Relaxed structures: Ca3NF3

In Ca3NF3, every Ca atom was replaced by Zn, Sr or Ba. Each began in the structure of Ca3NF3, and the atoms and the lattice relaxed within its symmetry.

Ca3NF3 (Pm-3m), relaxed in r2SCAN (VASP):
{"group": "Pm-3m", "cell": {"a": 4.792}, "sites": [["Ca", "3c", 0, 0.5, 0.5], ["F", "3d", 0, 0, 0.5], ["N", "1b", 0.5, 0.5, 0.5]]}

Ca3NF3 (Pm-3m), relaxed in vdW-DF3-opt2 (Quantum ESPRESSO):
{"group": "Pm-3m", "cell": {"a": 4.775}, "sites": [["Ca", "3c", 0, 0.5, 0.5], ["F", "3d", 0, 0, 0.5], ["N", "1b", 0.5, 0.5, 0.5]]}

Ca3NF3 (Pm-3m), relaxed in r2SCAN+D3(BJ) (VASP):
{"group": "Pm-3m", "cell": {"a": 4.769}, "sites": [["Ca", "3c", 0, 0.5, 0.5], ["F", "3d", 0, 0, 0.5], ["N", "1b", 0.5, 0.5, 0.5]]}

Zn3NF3 (Pm-3m), relaxed in PBEsol (VASP):
{"group": "Pm-3m", "cell": {"a": 4.248}, "sites": [["F", "3d", 0, 0, 0.5], ["N", "1b", 0.5, 0.5, 0.5], ["Zn", "3c", 0, 0.5, 0.5]]}

Zn3NF3 (Pm-3m), relaxed in vdW-DF3-opt2 (Quantum ESPRESSO):
{"group": "Pm-3m", "cell": {"a": 4.266}, "sites": [["F", "3d", 0, 0, 0.5], ["N", "1b", 0.5, 0.5, 0.5], ["Zn", "3c", 0, 0.5, 0.5]]}

Zn3NF3 (Pm-3m), relaxed in r2SCAN+D3(BJ) (VASP):
{"group": "Pm-3m", "cell": {"a": 4.237}, "sites": [["F", "3d", 0, 0, 0.5], ["N", "1b", 0.5, 0.5, 0.5], ["Zn", "3c", 0, 0.5, 0.5]]}

Sr3NF3 (Pm-3m), relaxed in PBEsol (VASP):
{"group": "Pm-3m", "cell": {"a": 5.117}, "sites": [["F", "3d", 0, 0, 0.5], ["N", "1b", 0.5, 0.5, 0.5], ["Sr", "3c", 0, 0.5, 0.5]]}

Sr3NF3 (Pm-3m), relaxed in vdW-DF3-opt2 (Quantum ESPRESSO):
{"group": "Pm-3m", "cell": {"a": 5.135}, "sites": [["F", "3d", 0, 0, 0.5], ["N", "1b", 0.5, 0.5, 0.5], ["Sr", "3c", 0, 0.5, 0.5]]}

Sr3NF3 (Pm-3m), relaxed in r2SCAN+D3(BJ) (VASP):
{"group": "Pm-3m", "cell": {"a": 5.132}, "sites": [["F", "3d", 0, 0, 0.5], ["N", "1b", 0.5, 0.5, 0.5], ["Sr", "3c", 0, 0.5, 0.5]]}

Ba3NF3 (Pm-3m), relaxed in PBEsol (VASP):
{"group": "Pm-3m", "cell": {"a": 5.46}, "sites": [["Ba", "3c", 0, 0.5, 0.5], ["F", "3d", 0, 0, 0.5], ["N", "1b", 0.5, 0.5, 0.5]]}

Ba3NF3 (Pm-3m), relaxed in vdW-DF3-opt2 (Quantum ESPRESSO):
{"group": "Pm-3m", "cell": {"a": 5.519}, "sites": [["Ba", "3c", 0, 0.5, 0.5], ["F", "3d", 0, 0, 0.5], ["N", "1b", 0.5, 0.5, 0.5]]}

Ba3NF3 (Pm-3m), relaxed in r2SCAN+D3(BJ) (VASP):
{"group": "Pm-3m", "cell": {"a": 5.495}, "sites": [["Ba", "3c", 0, 0.5, 0.5], ["F", "3d", 0, 0, 0.5], ["N", "1b", 0.5, 0.5, 0.5]]}
